Relaxed point defects in SbAsS3 (Pnma)

Each is one defect in a periodic cell, named by the atoms that it adds and removes. Nearby atoms may have rearranged, and its site needn't be the most stable one. Unless it was free, the lattice is the bulk crystal's, which may come from another functional.

Mn in place of one As atom (As11MnS36Sb12, charge +4, atomic moments summing to 2.2 μB), loosely relaxed in r2SCAN+rVV10:
60
Lattice="0 -11.1324 0 -11.2783 0 0 0 0 -11.3016" pbc="T T T"
Sb -9.529 -2.74 -11.153
Sb -9.266 -6.478 -11
Sb -9.282 -10.191 -10.917
S -4.2 -6.59 -10.655
S -3.92 -2.705 -10.685
S -4.368 -10.172 -10.63
As -5.732 -8.316 -9.999
S -10.586 -4.62 -9.893
As -6.406 -4.519 -9.934
S -10.707 -0.891 -9.928
As -6.286 -0.934 -9.8
S -10.42 -8.323 -9.75
S -7.609 -6.238 -9.08
S -7.771 -2.726 -9.141
S -7.657 -10.411 -9.013
S -1.966 -2.545 -7.884
S -2.039 -10.223 -7.822
S -1.963 -6.736 -7.811
As -0.556 -0.859 -7.16
S -5 -8.366 -7.066
As -0.565 -8.44 -7.053
S -4.785 -4.662 -7.142
S -5.053 -0.931 -7.104
As -0.237 -4.663 -6.928
S -9.954 -6.448 -6.304
S -9.952 -2.84 -6.296
S -9.832 -10.217 -6.197
Sb -3.656 -2.76 -6.019
Sb -3.873 -10.233 -5.901
Sb -3.647 -6.527 -5.936
Sb -7.698 -8.371 -5.3
Sb -7.76 -0.929 -5.198
Sb -7.619 -4.657 -5.14
S -1.34 -4.557 -4.964
S -1.204 -8.59 -4.883
S -1.131 -0.792 -4.901
Mn -10.887 -10.193 -4.224
S -6.417 -10.201 -4.171
As -10.927 -2.716 -4.227
As -10.756 -6.499 -4.133
S -6.352 -6.549 -4.112
S -6.45 -2.769 -3.996
S -9.438 -8.438 -3.425
S -9.468 -0.763 -3.362
S -9.328 -4.777 -3.31
S -3.645 -8.134 -2.426
S -3.651 -1.176 -2.409
S -3.506 -4.676 -2.181
S -0.707 -10.211 -1.948
As -4.979 -6.484 -1.524
S -0.581 -6.451 -1.452
As -4.847 -2.863 -1.411
S -0.688 -2.841 -1.424
As -5.51 -10.255 -1.347
S -6.901 -8.395 -0.713
S -7.122 -4.554 -0.723
S -6.957 -0.913 -0.711
Sb -1.903 -8.398 -0.647
Sb -2.013 -0.909 -0.512
Sb -1.815 -4.665 -0.122

Mn in place of one As atom (As11MnS36Sb12, charge +2, atomic moments summing to 2.2 μB), loosely relaxed in r2SCAN+rVV10:
60
Lattice="0 -11.1324 0 -11.2783 0 0 0 0 -11.3016" pbc="T T T"
Sb -9.229 -10.222 -11.035
Sb -9.317 -6.504 -11.023
Sb -9.364 -2.802 -11.024
S -4.345 -10.193 -10.683
S -4.136 -6.592 -10.713
S -4.078 -2.687 -10.729
As -6 -8.368 -9.963
S -10.499 -8.385 -9.882
S -10.593 -4.661 -9.868
S -10.559 -0.913 -9.908
As -6.064 -0.87 -9.938
As -6.23 -4.616 -9.828
S -7.562 -10.243 -9.112
S -7.617 -6.4 -9.107
S -7.649 -2.818 -9.122
S -2.061 -10.239 -7.77
S -2.004 -2.631 -7.757
S -2.017 -6.617 -7.698
S -5.024 -0.946 -7.051
As -0.539 -0.869 -7.088
S -4.981 -8.363 -7.022
As -0.514 -8.414 -7.035
S -4.844 -4.652 -6.983
As -0.399 -4.679 -6.96
S -9.971 -6.473 -6.293
S -9.919 -2.85 -6.278
S -9.905 -10.188 -6.235
Sb -3.698 -2.746 -5.866
Sb -3.847 -10.235 -5.842
Sb -3.712 -6.535 -5.804
Sb -7.693 -8.372 -5.298
Sb -7.694 -4.656 -5.257
Sb -7.738 -0.92 -5.319
S -1.19 -8.549 -4.863
S -1.333 -4.603 -4.907
S -1.137 -0.788 -4.863
Mn -10.884 -10.206 -4.208
S -6.411 -10.21 -4.2
As -10.842 -2.76 -4.195
As -10.804 -6.505 -4.144
S -6.432 -6.536 -4.117
S -6.504 -2.768 -4.121
S -9.423 -8.461 -3.431
S -9.41 -0.776 -3.421
S -9.318 -4.715 -3.346
S -3.665 -8.34 -2.395
S -3.666 -0.873 -2.401
S -3.592 -4.667 -2.258
S -0.567 -10.193 -1.844
As -5.217 -10.205 -1.503
As -5.087 -6.471 -1.458
S -0.688 -6.429 -1.47
S -0.718 -2.802 -1.489
As -5.078 -2.788 -1.444
S -6.942 -8.323 -0.713
S -6.882 -4.607 -0.684
S -6.923 -0.947 -0.734
Sb -1.925 -8.377 -0.581
Sb -1.957 -0.873 -0.557
Sb -2.02 -4.597 -0.258

Mn in place of one As atom (As11MnS36Sb12, atomic moments summing to 3.8 μB), loosely relaxed in r2SCAN+rVV10:
60
Lattice="0 -11.1324 0 -11.2783 0 0 0 0 -11.3016" pbc="T T T"
Sb -9.247 -10.225 -11.092
Sb -9.335 -6.497 -11.057
Sb -9.337 -2.818 -11.025
S -4.2 -6.554 -10.656
S -4.175 -2.722 -10.681
S -4.353 -10.2 -10.618
S -10.503 -8.383 -9.901
As -6.071 -8.381 -9.948
S -10.614 -4.665 -9.899
S -10.532 -0.926 -9.904
As -6.072 -0.852 -9.945
As -6.248 -4.629 -9.804
S -7.595 -10.225 -9.139
S -7.671 -6.418 -9.11
S -7.681 -2.843 -9.094
S -2.11 -2.862 -7.857
S -1.965 -10.261 -7.838
S -2.109 -6.414 -7.771
S -4.889 -8.38 -7.07
As -0.721 -4.636 -7.113
S -4.955 -0.943 -7.105
As -0.338 -0.768 -7.062
As -0.331 -8.474 -7.004
S -5.035 -4.674 -6.928
S -10.014 -10.205 -6.573
S -9.888 -6.58 -6.277
S -9.827 -2.748 -6.259
Sb -3.703 -10.25 -5.927
Sb -3.725 -6.504 -5.851
Sb -3.701 -2.792 -5.937
Sb -7.635 -8.37 -5.258
Sb -7.713 -4.638 -5.34
Sb -7.713 -0.898 -5.27
S -1.19 -8.537 -4.883
S -1.345 -4.574 -4.937
S -1.148 -0.833 -4.891
Mn -10.902 -10.2 -4.166
As -10.716 -6.518 -4.178
S -6.409 -6.53 -4.169
As -10.822 -2.753 -4.248
S -6.503 -2.748 -4.162
S -6.304 -10.2 -4.148
S -9.374 -8.462 -3.391
S -9.285 -4.729 -3.373
S -9.386 -0.738 -3.384
S -3.615 -8.396 -2.292
S -3.625 -0.84 -2.311
S -3.611 -4.664 -2.229
S -0.612 -10.173 -1.632
As -5.128 -10.199 -1.503
S -0.761 -2.77 -1.469
As -5.096 -6.472 -1.415
S -0.727 -6.454 -1.439
As -5.127 -2.793 -1.408
S -6.974 -8.324 -0.699
S -6.895 -4.616 -0.674
S -6.951 -0.948 -0.722
Sb -1.928 -8.359 -0.404
Sb -1.948 -0.864 -0.416
Sb -2.028 -4.603 -0.243

Mn in place of one As atom (As11MnS36Sb12, charge -2, atomic moments summing to 4 μB), loosely relaxed in r2SCAN+rVV10:
60
Lattice="0 -11.1324 0 -11.2783 0 0 0 0 -11.3016" pbc="T T T"
Sb -9.277 -10.728 -11.156
Sb -9.326 -7.07 -11.023
Sb -9.302 -3.366 -10.991
S -4.319 -7.048 -10.666
S -4.421 -10.772 -10.603
S -4.422 -3.324 -10.56
S -10.646 -8.937 -9.966
S -10.675 -5.234 -9.903
S -10.555 -1.476 -9.934
As -6.246 -8.673 -9.823
As -6.102 -4.9 -9.785
As -6.16 -1.148 -9.838
S -7.731 -10.673 -9.087
S -7.798 -7.106 -9.043
S -7.774 -3.474 -9.012
S -2.154 -5.913 -7.971
S -1.966 -9.63 -7.907
S -2.065 -2.279 -7.877
S -5.003 -7.839 -7.188
As -0.745 -4.244 -7.187
As -0.25 -8.188 -7.12
S -4.874 -0.365 -7.097
S -4.974 -4.079 -7.029
As -0.408 -0.578 -7.013
S -9.999 -9.755 -6.393
S -9.968 -2.226 -6.266
S -9.837 -5.978 -6.242
Sb -3.661 -9.617 -6.036
Sb -3.687 -5.97 -6.011
Sb -3.598 -2.253 -5.856
Sb -7.736 -7.809 -5.348
Sb -7.582 -4.079 -5.329
Sb -7.475 -0.382 -5.314
S -1.522 -4.185 -5.094
S -1.161 -7.888 -4.992
S -1.386 -0.367 -5.018
As -10.829 -6.229 -4.253
S -6.427 -5.969 -4.207
S -6.22 -2.202 -4.191
Mn -10.909 -9.816 -4.053
S -6.379 -9.624 -4.148
As -10.533 -2.261 -4.071
S -9.339 -7.866 -3.397
S -9.132 -3.955 -3.372
S -9.162 -0.454 -3.423
S -3.574 -9.114 -2.287
S -3.671 -5.059 -2.178
S -3.567 -1.515 -2.094
S -0.34 -10.429 -1.779
As -5.052 -10.667 -1.491
S -0.83 -6.954 -1.537
S -0.686 -3.29 -1.487
As -5.249 -6.802 -1.359
As -5.101 -3.191 -1.424
S -7.026 -8.824 -0.657
S -6.945 -5.196 -0.611
S -7.096 -1.453 -0.557
Sb -1.807 -8.979 -0.45
Sb -1.902 -5.096 -0.254
Sb -1.837 -1.533 -0.135

Mn in place of one As atom (As11MnS36Sb12, charge -1, atomic moments summing to 4.6 μB), loosely relaxed in r2SCAN+rVV10:
60
Lattice="0 -11.1324 0 -11.2783 0 0 0 0 -11.3016" pbc="T T T"
Sb -9.236 -10.221 -11.111
Sb -9.328 -6.503 -11.104
Sb -9.331 -2.807 -11.067
S -4.208 -6.55 -10.665
S -4.168 -2.719 -10.689
S -4.348 -10.192 -10.593
S -10.491 -8.378 -9.934
As -6.057 -8.375 -9.937
S -10.597 -4.66 -9.938
S -10.526 -0.919 -9.938
As -6.06 -0.847 -9.923
As -6.242 -4.624 -9.817
S -7.599 -10.231 -9.146
S -7.676 -6.404 -9.143
S -7.687 -2.833 -9.124
S -1.956 -10.257 -7.857
S -2.098 -6.446 -7.873
S -2.104 -2.887 -7.925
As -0.731 -4.65 -7.154
S -4.903 -8.413 -7.07
S -4.95 -0.932 -7.101
As -0.372 -8.449 -6.982
S -5.021 -4.695 -6.982
As -0.342 -0.771 -7.013
S -10.049 -10.207 -6.446
S -9.871 -6.582 -6.254
S -9.821 -2.738 -6.244
Sb -3.672 -2.809 -5.983
Sb -3.65 -10.251 -5.948
Sb -3.66 -6.535 -5.908
Sb -7.661 -4.636 -5.334
Sb -7.664 -8.351 -5.167
Sb -7.733 -0.932 -5.189
S -1.333 -8.411 -4.951
S -1.408 -4.629 -5.017
S -1.266 -0.92 -4.94
As -10.713 -6.498 -4.166
S -6.356 -6.497 -4.182
S -6.406 -2.787 -4.185
As -10.795 -2.725 -4.22
S -6.356 -10.215 -4.062
Mn -10.945 -10.186 -4.045
S -9.272 -4.695 -3.381
S -9.333 -8.33 -3.298
S -9.362 -0.935 -3.296
S -3.613 -8.384 -2.29
S -3.623 -0.825 -2.306
S -3.603 -4.669 -2.225
S -0.62 -10.169 -1.599
As -5.141 -10.198 -1.493
S -0.776 -2.769 -1.462
As -5.092 -6.469 -1.437
S -0.736 -6.448 -1.435
As -5.138 -2.79 -1.414
S -6.967 -8.326 -0.693
S -6.892 -4.602 -0.697
S -6.927 -0.943 -0.718
Sb -1.939 -8.342 -0.395
Sb -1.966 -0.869 -0.402
Sb -2.03 -4.596 -0.226

Mn in place of one As atom (As11MnS36Sb12, charge +1, atomic moments summing to 2.9 μB), loosely relaxed in r2SCAN+rVV10:
60
Lattice="0 -11.1324 0 -11.2783 0 0 0 0 -11.3016" pbc="T T T"
Sb -9.209 -10.217 -11.042
Sb -9.328 -6.489 -11.009
Sb -9.354 -2.808 -11.003
S -4.35 -10.193 -10.66
S -4.123 -6.6 -10.688
S -4.087 -2.668 -10.71
S -10.496 -8.38 -9.88
As -6.012 -8.386 -9.949
S -10.61 -4.655 -9.853
S -10.541 -0.911 -9.901
As -6.056 -0.858 -9.932
As -6.24 -4.617 -9.788
S -7.573 -10.229 -9.093
S -7.63 -6.4 -9.087
S -7.654 -2.83 -9.088
S -2.023 -10.26 -7.765
S -2.04 -6.521 -7.661
S -2.034 -2.723 -7.713
S -4.932 -8.369 -7.027
As -0.443 -8.424 -6.998
As -0.533 -4.675 -6.983
S -4.994 -0.947 -7.037
As -0.489 -0.881 -7.049
S -4.908 -4.662 -6.926
S -10 -10.19 -6.255
S -9.961 -6.505 -6.28
S -9.895 -2.813 -6.258
Sb -3.783 -10.237 -5.847
Sb -3.738 -6.534 -5.765
Sb -3.729 -2.758 -5.824
Sb -7.665 -8.355 -5.313
Sb -7.695 -4.64 -5.31
Sb -7.727 -0.91 -5.316
S -1.328 -4.597 -4.872
S -1.191 -8.536 -4.846
S -1.144 -0.808 -4.838
Mn -10.903 -10.205 -4.17
S -6.377 -10.2 -4.199
As -10.805 -2.769 -4.194
As -10.767 -6.501 -4.149
S -6.428 -6.527 -4.145
S -6.498 -2.751 -4.146
S -9.397 -8.482 -3.431
S -9.283 -4.715 -3.356
S -9.387 -0.744 -3.407
S -3.643 -8.395 -2.38
S -3.651 -0.838 -2.39
S -3.596 -4.655 -2.238
S -0.528 -10.187 -1.813
As -5.177 -10.199 -1.513
S -0.729 -2.793 -1.472
As -5.086 -6.467 -1.429
S -0.699 -6.433 -1.448
As -5.092 -2.788 -1.423
S -6.946 -8.318 -0.691
S -6.845 -4.613 -0.661
S -6.931 -0.95 -0.71
Sb -1.924 -8.38 -0.555
Sb -1.948 -0.858 -0.546
Sb -2.033 -4.602 -0.242

Co in place of one As atom (As11CoS36Sb12), loosely relaxed in r2SCAN+rVV10:
60
Lattice="0 -11.1324 0 -11.2783 0 0 0 0 -11.3016" pbc="T T T"
Sb -9.191 -10.231 -11.139
Sb -9.344 -6.5 -11.047
Sb -9.346 -2.83 -11.019
S -4.381 -10.21 -10.651
S -4.095 -6.629 -10.695
S -4.09 -2.652 -10.704
As -6.045 -8.414 -9.957
As -6.037 -0.842 -9.959
S -10.478 -8.421 -9.934
S -10.622 -4.677 -9.874
S -10.495 -0.903 -9.928
As -6.267 -4.635 -9.756
S -7.584 -10.215 -9.151
S -7.671 -6.406 -9.1
S -7.68 -2.882 -9.086
S -1.969 -10.252 -7.809
S -2.053 -2.794 -7.793
S -2.074 -6.46 -7.75
S -4.899 -8.367 -7.094
S -4.946 -0.939 -7.109
As -0.372 -8.48 -7.015
As -0.658 -4.655 -7.047
As -0.366 -0.81 -7.047
S -4.981 -4.656 -6.88
S -9.932 -6.532 -6.258
S -10.1 -10.198 -6.227
S -9.886 -2.754 -6.24
Sb -3.749 -10.226 -5.924
Sb -3.668 -2.765 -5.894
Sb -3.688 -6.509 -5.84
Sb -7.703 -8.36 -5.284
Sb -7.755 -4.637 -5.255
Sb -7.728 -0.897 -5.296
S -1.146 -8.573 -4.869
S -1.428 -4.605 -4.936
S -1.102 -0.738 -4.858
Co -10.94 -10.192 -4.152
S -6.354 -10.186 -4.175
As -10.778 -6.552 -4.166
As -10.806 -2.675 -4.191
S -6.474 -6.556 -4.125
S -6.519 -2.71 -4.125
S -9.464 -8.533 -3.427
S -9.454 -0.701 -3.423
S -9.311 -4.707 -3.31
S -3.645 -8.43 -2.383
S -3.649 -0.83 -2.396
S -3.589 -4.654 -2.216
S -0.493 -10.182 -1.877
As -5.16 -10.204 -1.558
S -0.737 -2.799 -1.453
As -5.085 -6.472 -1.411
S -0.715 -6.431 -1.427
As -5.102 -2.802 -1.409
S -6.963 -8.313 -0.711
S -6.833 -4.628 -0.655
S -6.95 -0.971 -0.725
Sb -1.895 -8.407 -0.579
Sb -1.908 -0.83 -0.582
Sb -2.061 -4.608 -0.192

Co in place of one As atom (As11CoS36Sb12, charge +2), relaxed in r2SCAN+rVV10:
60
Lattice="0 -11.1324 0 -11.2783 0 0 0 0 -11.3016" pbc="T T T"
Sb -9.205 -10.226 -11.049
Sb -9.38 -6.498 -10.958
Sb -9.393 -2.829 -10.936
S -4.388 -10.208 -10.667
S -4.159 -6.618 -10.703
S -4.157 -2.664 -10.707
As -6.058 -8.398 -9.953
As -6.054 -0.859 -9.958
S -10.562 -8.413 -9.911
S -10.566 -0.901 -9.903
S -10.729 -4.674 -9.826
As -6.263 -4.63 -9.766
S -7.604 -10.207 -9.086
S -7.672 -6.403 -9.062
S -7.679 -2.878 -9.049
S -2.005 -10.176 -7.854
S -2.143 -6.385 -7.563
S -2.13 -2.941 -7.584
As -0.438 -8.47 -7.06
As -0.699 -4.66 -7.085
As -0.4 -0.781 -7.05
S -4.872 -8.335 -6.991
S -4.834 -0.973 -7.037
S -5.113 -4.674 -6.872
S -10.214 -10.208 -6.3
S -9.802 -6.577 -6.255
S -9.81 -2.678 -6.256
Sb -3.545 -10.225 -5.789
Sb -3.883 -6.48 -5.68
Sb -3.861 -2.825 -5.728
Sb -7.432 -8.432 -5.505
Sb -7.761 -4.615 -5.464
Sb -7.456 -0.812 -5.487
S -1.176 -8.512 -4.886
S -1.183 -0.757 -4.89
S -1.071 -4.657 -4.707
S -6.113 -10.188 -4.279
Co -11.081 -10.2 -4.226
S -6.578 -6.566 -4.169
As -10.725 -6.414 -4.247
As -10.744 -2.867 -4.247
S -6.581 -2.671 -4.168
S -9.21 -9.179 -3.454
S -9.264 -4.62 -3.405
S -9.211 -0.097 -3.447
S -3.703 -8.431 -2.416
S -3.709 -0.831 -2.431
S -3.664 -4.65 -2.239
S -0.568 -10.177 -1.939
As -5.163 -10.207 -1.545
S -0.75 -6.416 -1.506
S -0.756 -2.819 -1.523
As -5.147 -6.458 -1.402
As -5.161 -2.829 -1.399
S -7.014 -8.303 -0.672
S -7.005 -0.977 -0.683
Sb -1.933 -0.841 -0.655
Sb -1.928 -8.396 -0.639
S -6.878 -4.63 -0.65
Sb -2.053 -4.612 -0.263

Co in place of one As atom (As11CoS36Sb12, charge +4), loosely relaxed in r2SCAN+rVV10:
60
Lattice="0 -11.1324 0 -11.2783 0 0 0 0 -11.3016" pbc="T T T"
Sb -9.271 -10.299 -10.976
Sb -9.537 -2.866 -11.05
Sb -9.239 -6.534 -10.931
S -3.899 -2.85 -10.82
S -4.268 -10.164 -10.735
S -4.285 -6.63 -10.745
As -5.815 -8.431 -10.112
S -10.697 -4.728 -9.872
S -10.74 -0.984 -9.941
S -10.455 -8.423 -9.845
As -6.281 -4.641 -9.774
As -6.314 -1.059 -9.78
S -7.773 -2.837 -9.089
S -7.654 -10.497 -9.039
S -7.623 -6.318 -8.996
S -2.182 -10.239 -7.684
S -1.977 -6.734 -7.735
S -1.962 -2.483 -7.659
As -0.607 -0.785 -7.086
As -0.701 -8.48 -7.04
S -4.729 -8.385 -7.037
S -4.608 -4.605 -7.042
As -0.164 -4.689 -6.94
S -5.043 -0.919 -6.904
S -9.983 -6.43 -6.323
S -9.945 -2.802 -6.264
Sb -6.975 -8.194 -5.929
Sb -3.7 -2.701 -5.81
Sb -3.473 -6.384 -5.713
Sb -3.845 -10.271 -5.605
S -9.665 -9.487 -5.488
Sb -7.795 -4.594 -5.295
Sb -7.771 -0.798 -5.26
S -1.226 -4.807 -4.861
S -1.272 -8.525 -4.785
S -1.106 -0.716 -4.784
S -6.384 -10.012 -4.283
S -6.329 -6.473 -4.325
As -10.845 -2.538 -4.156
As -10.863 -6.446 -4.128
S -6.657 -2.681 -4.058
Co -11.113 -10.178 -3.998
S -9.545 -8.629 -3.668
S -9.553 -0.706 -3.358
S -9.337 -4.893 -3.314
S -3.754 -8.399 -2.479
S -3.684 -4.84 -2.417
S -3.685 -0.841 -2.408
S -0.57 -10.232 -1.835
S -0.559 -6.496 -1.78
As -5.154 -10.294 -1.533
As -5.2 -6.51 -1.535
S -0.774 -2.821 -1.513
As -5.187 -2.815 -1.408
Sb -1.902 -8.387 -0.806
S -7.006 -8.41 -0.682
S -6.876 -4.59 -0.658
S -6.879 -1.088 -0.679
Sb -2.133 -4.658 -0.478
Sb -2.015 -0.915 -0.513

Co in place of one As atom (As11CoS36Sb12, charge -2, atomic moments summing to 2 μB), loosely relaxed in r2SCAN+rVV10:
60
Lattice="0 -11.1324 0 -11.2783 0 0 0 0 -11.3016" pbc="T T T"
Sb -9.226 -10.287 -11.173
Sb -9.319 -6.56 -11.13
Sb -9.277 -2.869 -11.07
S -4.177 -6.589 -10.673
S -4.186 -2.757 -10.669
S -4.351 -10.261 -10.577
S -10.488 -8.459 -9.974
As -6.1 -8.394 -9.915
S -10.575 -4.729 -9.949
S -10.47 -0.97 -9.94
As -6.018 -0.836 -9.936
As -6.216 -4.664 -9.813
S -7.603 -10.229 -9.165
S -7.675 -6.502 -9.147
S -7.677 -2.944 -9.104
S -2.124 -2.843 -7.961
S -1.945 -10.15 -7.852
S -2.14 -6.419 -7.926
As -0.8 -4.626 -7.199
S -4.947 -8.356 -7.088
S -4.92 -0.874 -7.121
As -0.347 -8.495 -6.987
As -0.292 -0.756 -6.96
S -5.052 -4.627 -6.937
S -10.099 -10.185 -6.309
S -9.827 -6.527 -6.231
S -9.856 -2.654 -6.25
Sb -3.649 -10.183 -5.983
Sb -3.623 -2.759 -5.972
Sb -3.653 -6.471 -5.94
Sb -7.71 -4.578 -5.289
Sb -7.736 -8.323 -5.163
Sb -7.722 -0.841 -5.153
S -1.521 -4.605 -5.081
S -1.263 -8.396 -4.929
S -1.274 -0.815 -4.932
As -10.768 -6.553 -4.194
S -6.441 -6.464 -4.151
As -10.762 -2.651 -4.179
S -6.412 -2.683 -4.155
S -6.384 -10.143 -3.994
Co -10.985 -10.178 -3.899
S -9.452 -8.356 -3.317
S -9.29 -4.574 -3.348
S -9.447 -0.848 -3.311
S -3.594 -8.473 -2.283
S -3.608 -0.898 -2.309
S -3.586 -4.69 -2.227
S -0.496 -10.207 -1.746
As -5.126 -10.207 -1.5
S -0.737 -2.819 -1.454
As -5.087 -6.49 -1.422
S -0.736 -6.492 -1.431
As -5.116 -2.786 -1.42
S -6.941 -8.37 -0.722
S -6.883 -4.672 -0.694
S -6.924 -0.987 -0.722
Sb -1.879 -0.867 -0.469
Sb -1.862 -8.446 -0.433
Sb -2.044 -4.638 -0.218

Co in place of one As atom (As11CoS36Sb12, charge -4, atomic moments summing to 1.9 μB), loosely relaxed in r2SCAN+rVV10:
60
Lattice="0 -11.1324 0 -11.2783 0 0 0 0 -11.3016" pbc="T T T"
Sb -9.193 -10.245 -11.157
Sb -9.215 -2.915 -11.063
S -4.126 -6.595 -10.645
S -4.331 -2.735 -10.56
S -4.468 -10.447 -10.544
S -10.705 -8.424 -10.079
As -6.017 -0.969 -9.959
S -10.74 -4.799 -9.924
S -10.354 -0.948 -9.923
As -6.254 -8.33 -9.779
As -6.274 -4.808 -9.732
S -7.705 -10.013 -9.097
S -7.69 -6.574 -9.128
S -7.779 -3.177 -9.008
S -2.019 -10.035 -7.872
S -2.133 -2.877 -7.885
S -2.192 -6.423 -7.847
As -0.819 -4.655 -7.16
S -4.827 -0.857 -7.07
As -0.421 -8.561 -7.037
S -4.987 -8.341 -6.973
S -4.998 -4.599 -6.872
As -0.218 -0.888 -6.891
S -10.104 -10.216 -6.322
S -9.704 -6.452 -6.296
S -9.92 -2.632 -6.298
Sb -3.588 -10.165 -5.913
Sb -3.67 -6.476 -5.836
Sb -3.562 -2.725 -5.837
Sb -7.627 -4.533 -5.374
Sb -7.696 -8.267 -5.293
Sb -7.665 -0.82 -5.182
S -1.5 -4.613 -5.022
S -1.204 -8.38 -4.917
S -1.305 -0.811 -4.924
As -10.696 -6.541 -4.282
S -6.48 -6.413 -4.162
S -6.363 -2.643 -4.152
As -10.715 -2.698 -4.076
S -6.41 -10.115 -4.046
Co -10.864 -10.17 -3.921
S -9.387 -8.337 -3.412
S -9.223 -4.471 -3.402
S -9.398 -0.839 -3.347
S -3.549 -4.448 -2.28
S -3.632 -8.661 -2.186
S -3.484 -0.838 -2.196
S -0.343 -10.176 -1.745
S -0.645 -6.25 -1.627
As -5.038 -10.36 -1.505
S -0.492 -2.692 -1.498
As -5.095 -3.003 -1.358
As -5.134 -6.726 -1.273
S -6.879 -8.277 -0.698
S -6.837 -4.743 -0.675
S -7.186 -1.069 -0.592
Sb -1.823 -4.447 -0.404
Sb -1.817 -0.543 -0.3
Sb -1.837 -8.715 -0.234
Sb -9.855 -6.481 -0.175

Co in place of one As atom (As11CoS36Sb12, charge -1, atomic moments summing to 2.8 μB), loosely relaxed in r2SCAN+rVV10:
60
Lattice="0 -11.1324 0 -11.2783 0 0 0 0 -11.3016" pbc="T T T"
Sb -9.225 -10.23 -11.149
Sb -9.325 -6.5 -11.106
Sb -9.316 -2.824 -11.061
S -4.169 -6.566 -10.673
S -4.146 -2.712 -10.69
S -4.35 -10.205 -10.598
S -10.474 -8.395 -9.948
As -6.052 -8.396 -9.947
S -10.597 -4.671 -9.934
S -10.496 -0.924 -9.941
As -6.038 -0.836 -9.943
As -6.247 -4.636 -9.801
S -7.591 -10.222 -9.163
S -7.673 -6.419 -9.14
S -7.677 -2.861 -9.113
S -2.134 -2.894 -7.898
S -1.957 -10.241 -7.838
S -2.131 -6.421 -7.846
S -4.905 -8.399 -7.068
As -0.758 -4.644 -7.147
S -4.945 -0.926 -7.099
As -0.345 -8.476 -6.986
As -0.318 -0.757 -7.014
S -5.045 -4.68 -6.916
S -10.065 -10.204 -6.434
S -9.86 -6.584 -6.252
S -9.824 -2.711 -6.239
Sb -3.682 -2.794 -5.951
Sb -3.672 -10.24 -5.947
Sb -3.68 -6.521 -5.884
Sb -7.709 -4.633 -5.302
Sb -7.697 -8.361 -5.167
Sb -7.739 -0.901 -5.184
S -1.42 -4.617 -4.997
S -1.247 -8.481 -4.914
S -1.201 -0.839 -4.906
As -10.74 -6.526 -4.183
As -10.813 -2.68 -4.223
Co -10.957 -10.178 -4.054
S -6.348 -10.197 -4.053
S -6.418 -6.512 -4.145
S -6.468 -2.753 -4.14
S -9.313 -4.695 -3.355
S -9.411 -8.419 -3.32
S -9.43 -0.823 -3.325
S -3.607 -8.412 -2.316
S -3.617 -0.834 -2.334
S -3.595 -4.665 -2.233
S -0.57 -10.175 -1.69
As -5.13 -10.2 -1.518
S -0.759 -2.779 -1.469
As -5.082 -6.473 -1.426
S -0.724 -6.453 -1.447
As -5.118 -2.791 -1.415
S -6.95 -8.328 -0.71
S -6.866 -4.619 -0.69
S -6.923 -0.955 -0.728
Sb -1.925 -0.85 -0.455
Sb -1.903 -8.378 -0.443
Sb -2.047 -4.608 -0.227

Co in place of one As atom (As11CoS36Sb12, charge +1, atomic moments summing to 0.8 μB), relaxed in r2SCAN+rVV10:
60
Lattice="0 -11.1324 0 -11.2783 0 0 0 0 -11.3016" pbc="T T T"
Sb -9.205 -10.176 -11.05
Sb -9.269 -6.424 -10.999
Sb -9.477 -2.739 -11.017
S -3.966 -2.647 -10.761
S -4.353 -10.109 -10.651
S -4.231 -6.593 -10.666
As -5.863 -8.33 -10.039
S -10.43 -8.325 -9.876
S -10.68 -4.604 -9.881
S -10.669 -0.846 -9.932
As -6.228 -0.86 -9.837
As -6.284 -4.523 -9.74
S -7.649 -10.351 -9.072
S -7.746 -2.724 -9.079
S -7.655 -6.212 -9.045
S -1.99 -10.294 -7.735
S -2.113 -6.517 -7.68
S -2.111 -2.929 -7.743
S -4.885 -8.451 -7.041
As -0.409 -8.427 -7.005
As -0.736 -4.696 -7.021
S -4.949 -1.025 -7.038
As -0.358 -0.753 -7.046
S -5.025 -4.737 -6.854
S -9.891 -6.615 -6.323
S -10.107 -10.226 -6.248
S -9.833 -2.787 -6.223
Sb -3.801 -10.307 -5.819
Sb -3.717 -2.864 -5.845
Sb -3.777 -6.582 -5.743
Sb -7.639 -8.431 -5.318
Sb -7.754 -4.699 -5.296
Sb -7.76 -0.97 -5.322
S -1.382 -4.669 -4.865
S -1.149 -8.595 -4.837
S -1.063 -0.786 -4.81
S -6.347 -10.256 -4.167
Co -10.932 -10.167 -4.155
As -10.694 -6.564 -4.213
S -6.407 -6.621 -4.178
As -10.813 -2.613 -4.219
S -6.622 -2.796 -4.079
S -9.462 -8.562 -3.472
S -9.451 -0.674 -3.437
S -9.276 -4.953 -3.308
S -3.674 -8.313 -2.413
S -3.67 -0.704 -2.407
S -3.635 -4.734 -2.273
S -0.485 -10.16 -1.899
S -0.614 -6.399 -1.569
As -5.158 -10.19 -1.534
As -5.085 -6.455 -1.471
S -0.807 -2.747 -1.496
As -5.162 -2.769 -1.365
Sb -1.806 -8.369 -0.717
S -7.016 -8.29 -0.658
S -6.911 -0.956 -0.704
S -6.841 -4.491 -0.643
Sb -2.011 -0.805 -0.538
Sb -2.041 -4.593 -0.303
